Relaxed structures from a DFT study of F on O's site in ZrO2 (P21/c)

They can include metastable forms and reference structures, such as a clean host or a free molecule. Learned potentials proposed many of the starting structures, and made any amorphous part.

A periodic cell (FO95Zr48, charge +1), relaxed in HSEsol:
144
Lattice="-4.2413 -10.3586 -5.1965 4.2413 -10.3586 5.1965 -11.0873 5.1793 5.1965" pbc="T T T"
Zr -3.349 -10.144 -3.69
O -4.909 -9.027 -2.701
O -4.436 -11.697 -2.499
O -4.435 -6.511 -2.496
O -2.616 -14.68 -1.787
O -7.718 -9.492 -1.773
O -2.613 -9.512 -1.783
O -2.613 -4.32 -1.784
Zr -5.998 -10.584 -1.526
Zr -5.997 -5.395 -1.517
Zr -3.789 -13.171 -1.087
Zr -8.894 -7.977 -1.084
Zr -3.761 -7.98 -1.102
O -2.065 -17.268 -0.81
O -7.166 -12.1 -0.82
O -2.065 -12.095 -0.811
O -12.271 -6.923 -0.817
O -7.178 -6.89 -0.773
O -2.051 -6.916 -0.821
O -0.24 -19.463 -0.106
O -5.352 -14.282 -0.105
O -0.234 -14.278 -0.105
O -10.438 -9.095 -0.102
O -5.35 -9.096 -0.104
O -0.232 -9.105 -0.109
O -10.484 -3.905 -0.101
O -5.349 -3.931 -0.101
O -0.235 -3.922 -0.106
O -4.872 -11.61 0.1
O -9.979 -6.41 0.113
O -4.861 -6.446 0.103
O -3.046 -13.811 0.81
O -8.151 -8.584 0.845
O -3.049 -8.63 0.807
O -8.155 -3.5 0.803
O -13.278 -3.43 0.82
O -3.051 -3.449 0.821
Zr -6.362 -7.652 1.035
Zr -1.324 -17.914 1.085
Zr -6.43 -12.734 1.088
Zr -1.319 -12.743 1.087
Zr -11.548 -7.557 1.087
Zr -1.322 -7.557 1.089
Zr -6.442 -2.379 1.088
Zr -1.322 -2.375 1.084
Zr -11.569 -2.34 1.081
Zr -4.219 -15.325 1.511
Zr 0.887 -15.312 1.509
Zr -4.191 -10.167 1.517
Zr -9.326 -10.14 1.519
Zr 0.891 -10.146 1.512
Zr -4.22 -4.964 1.511
Zr 0.886 -4.963 1.514
Zr -9.45 -4.901 1.496
Zr -4.221 0.218 1.514
F -7.648 -6.041 1.743
O -2.504 -16.408 1.796
O -7.596 -11.2 1.774
O -2.487 -11.226 1.794
O -12.702 -6.026 1.78
O -2.513 -6.05 1.789
O -7.614 -0.872 1.791
O -2.5 -0.859 1.791
O -5.782 -14.21 2.497
O -0.673 -14.207 2.494
O -5.758 -9.05 2.485
O -10.887 -9.015 2.496
O -0.672 -9.029 2.492
O -5.807 -3.865 2.498
O -0.68 -3.851 2.493
O -10.912 -3.828 2.489
O -5.781 1.329 2.494
O -5.306 -16.877 2.708
O -10.415 -11.68 2.706
O -5.302 -11.703 2.702
O -0.192 -11.695 2.708
O -10.404 -6.494 2.7
O -5.412 -6.519 2.677
O -0.205 -6.513 2.704
O -10.419 -1.33 2.706
O -5.308 -1.342 2.706
O -8.593 -14.683 3.423
O -3.477 -14.678 3.403
O -8.587 -9.502 3.414
O -3.475 -9.506 3.416
O 1.631 -9.5 3.405
O -8.587 -4.337 3.368
O -3.505 -4.339 3.417
O -8.588 0.854 3.411
Zr -6.872 -15.757 3.679
Zr -11.98 -10.57 3.689
Zr -6.865 -10.577 3.682
Zr -1.751 -10.579 3.694
Zr -11.988 -5.406 3.698
Zr -1.763 -5.399 3.686
Zr -11.973 -0.207 3.687
Zr -6.866 -0.215 3.686
Zr -6.844 -5.349 3.753
Zr -9.773 -13.159 4.112
Zr -4.651 -13.169 4.106
Zr 0.457 -13.165 4.114
Zr -9.756 -7.979 4.107
Zr -4.655 -7.989 4.107
Zr 0.458 -7.986 4.11
Zr -9.755 -2.802 4.116
Zr -4.644 -2.796 4.113
Zr -9.76 2.375 4.108
O -8.024 -6.899 4.344
O -8.047 -12.084 4.378
O -2.937 -12.095 4.394
O 2.177 -12.09 4.387
O -2.946 -6.91 4.382
O -8.036 -1.737 4.386
O -6.215 -9.096 5.081
O -1.105 -9.103 5.092
O -6.214 -3.921 5.104
O -10.853 -11.612 5.303
O -5.742 -11.613 5.301
O -0.638 -11.619 5.31
O -10.85 -6.44 5.302
O -5.734 -6.423 5.306
O -0.641 -6.438 5.301
O -10.846 -1.26 5.305
O -5.741 -1.254 5.307
O -10.847 3.922 5.3
O -9.022 -8.611 6.003
O -3.919 -8.626 6.003
O 1.195 -8.631 6.009
O -9.014 -3.457 5.996
O -3.919 -3.435 6.018
O -9.024 1.734 6.012
Zr -7.299 -7.553 6.279
Zr -2.194 -7.558 6.282
Zr -7.306 -2.36 6.294
Zr -5.086 -10.143 6.708
Zr -5.079 -4.958 6.727
O -8.475 -11.19 6.978
O -8.466 -6.032 6.971
O -3.363 -6.035 6.984
O -8.478 -0.856 6.986
O -6.646 -9.021 7.685
O -6.647 -3.837 7.693
O -6.173 -6.511 7.9
Zr -7.737 -5.396 8.879

A periodic cell (FO95Zr48, net moment 1 μB), relaxed in HSEsol:
144
Lattice="-4.2413 -10.3586 -5.1965 4.2413 -10.3586 5.1965 -11.0873 5.1793 5.1965" pbc="T T T"
Zr -3.343 -10.139 -3.683
O -4.923 -9.026 -2.702
O -4.449 -11.704 -2.498
O -4.432 -6.514 -2.495
O -2.619 -14.688 -1.785
O -7.725 -9.493 -1.767
O -2.652 -9.541 -1.758
O -2.612 -4.318 -1.784
Zr -6.002 -10.58 -1.526
Zr -5.993 -5.395 -1.52
Zr -3.787 -13.169 -1.089
Zr -8.903 -7.965 -1.078
Zr -3.764 -7.987 -1.099
O -2.065 -17.269 -0.812
O -7.168 -12.1 -0.821
O -2.072 -12.112 -0.803
O -12.286 -6.914 -0.813
O -7.174 -6.896 -0.78
O -2.06 -6.919 -0.814
O -0.242 -19.459 -0.106
O -5.353 -14.281 -0.11
O -0.233 -14.281 -0.108
O -10.439 -9.099 -0.102
O -5.357 -9.094 -0.1
O -0.242 -9.104 -0.075
O -10.495 -3.895 -0.129
O -5.333 -3.931 -0.111
O -0.238 -3.919 -0.107
O -4.874 -11.608 0.099
O -9.991 -6.409 0.101
O -4.865 -6.442 0.105
O -3.051 -13.81 0.813
O -3.059 -8.619 0.821
O -8.106 -3.489 0.758
O -13.269 -3.449 0.818
O -3.05 -3.443 0.821
O -8.157 -8.578 0.852
Zr -6.371 -7.641 1.04
Zr -1.321 -17.915 1.085
Zr -6.428 -12.734 1.087
Zr -1.321 -12.743 1.085
Zr -1.323 -7.558 1.09
Zr -11.541 -7.546 1.087
Zr -11.514 -2.369 1.094
Zr -6.447 -2.382 1.071
Zr -1.322 -2.372 1.083
Zr -4.218 -15.326 1.506
Zr 0.905 -15.32 1.509
Zr -4.196 -10.164 1.518
Zr -9.328 -10.141 1.52
Zr 0.891 -10.14 1.512
Zr -4.222 -4.958 1.508
Zr 0.887 -4.961 1.509
Zr -9.475 -4.845 1.529
Zr -4.227 0.219 1.518
F -7.632 -6.013 1.733
O -2.499 -16.408 1.789
O -7.596 -11.201 1.772
O -2.482 -11.213 1.784
O -12.717 -6.043 1.79
O -2.513 -6.041 1.787
O -7.605 -0.856 1.783
O -2.504 -0.855 1.789
O -5.775 -14.21 2.487
O -0.667 -14.209 2.489
O -10.89 -9.026 2.492
O -5.762 -9.044 2.486
O -0.672 -9.024 2.504
O -5.808 -3.862 2.496
O -0.68 -3.854 2.488
O -5.784 1.337 2.495
O -11.054 -3.852 2.566
O -5.3 -16.873 2.7
O -10.413 -11.682 2.707
O -5.3 -11.7 2.695
O -0.189 -11.693 2.704
O -10.412 -6.518 2.701
O -5.407 -6.517 2.679
O -0.206 -6.514 2.703
O -10.411 -1.298 2.713
O -5.306 -1.336 2.709
O -8.59 -14.681 3.417
O -3.469 -14.683 3.388
O -8.589 -9.505 3.414
O -3.479 -9.506 3.419
O 1.632 -9.497 3.407
O -8.598 -4.334 3.378
O -3.504 -4.335 3.415
O -8.584 0.862 3.408
Zr -6.864 -15.757 3.688
Zr -11.977 -10.572 3.688
Zr -6.866 -10.584 3.687
Zr -1.745 -10.573 3.691
Zr -11.978 -5.409 3.702
Zr -1.764 -5.396 3.681
Zr -6.85 -5.347 3.746
Zr -11.975 -0.214 3.684
Zr -6.87 -0.217 3.684
Zr -9.756 -13.161 4.124
Zr -4.638 -13.172 4.103
Zr 0.458 -13.162 4.109
Zr -9.762 -7.98 4.101
Zr -4.658 -7.988 4.105
Zr 0.457 -7.984 4.113
Zr -9.773 -2.803 4.098
Zr -4.649 -2.793 4.11
Zr -9.761 2.376 4.11
O -8.026 -6.899 4.339
O -8.039 -12.082 4.383
O -2.919 -12.093 4.366
O 2.18 -12.088 4.384
O -2.946 -6.909 4.377
O -8.04 -1.733 4.383
O -6.216 -9.095 5.081
O -1.108 -9.099 5.097
O -6.216 -3.92 5.102
O -10.851 -11.613 5.303
O -5.715 -11.608 5.291
O -0.627 -11.61 5.303
O -10.847 -6.441 5.307
O -5.737 -6.42 5.303
O -0.641 -6.437 5.296
O -10.853 -1.258 5.306
O -5.742 -1.257 5.307
O -10.849 3.926 5.301
O -9.02 -8.609 6.002
O -3.922 -8.616 6.003
O 1.192 -8.629 6.01
O -9.012 -3.459 5.993
O -3.919 -3.434 6.014
O -9.024 1.729 6.01
Zr -7.299 -7.55 6.278
Zr -2.196 -7.554 6.281
Zr -7.311 -2.363 6.29
Zr -5.086 -10.144 6.707
Zr -5.078 -4.956 6.728
O -8.463 -11.194 6.981
O -8.464 -6.03 6.97
O -3.361 -6.033 6.982
O -8.48 -0.859 6.986
O -6.646 -9.011 7.684
O -6.646 -3.836 7.693
O -6.171 -6.505 7.899
Zr -7.732 -5.391 8.88
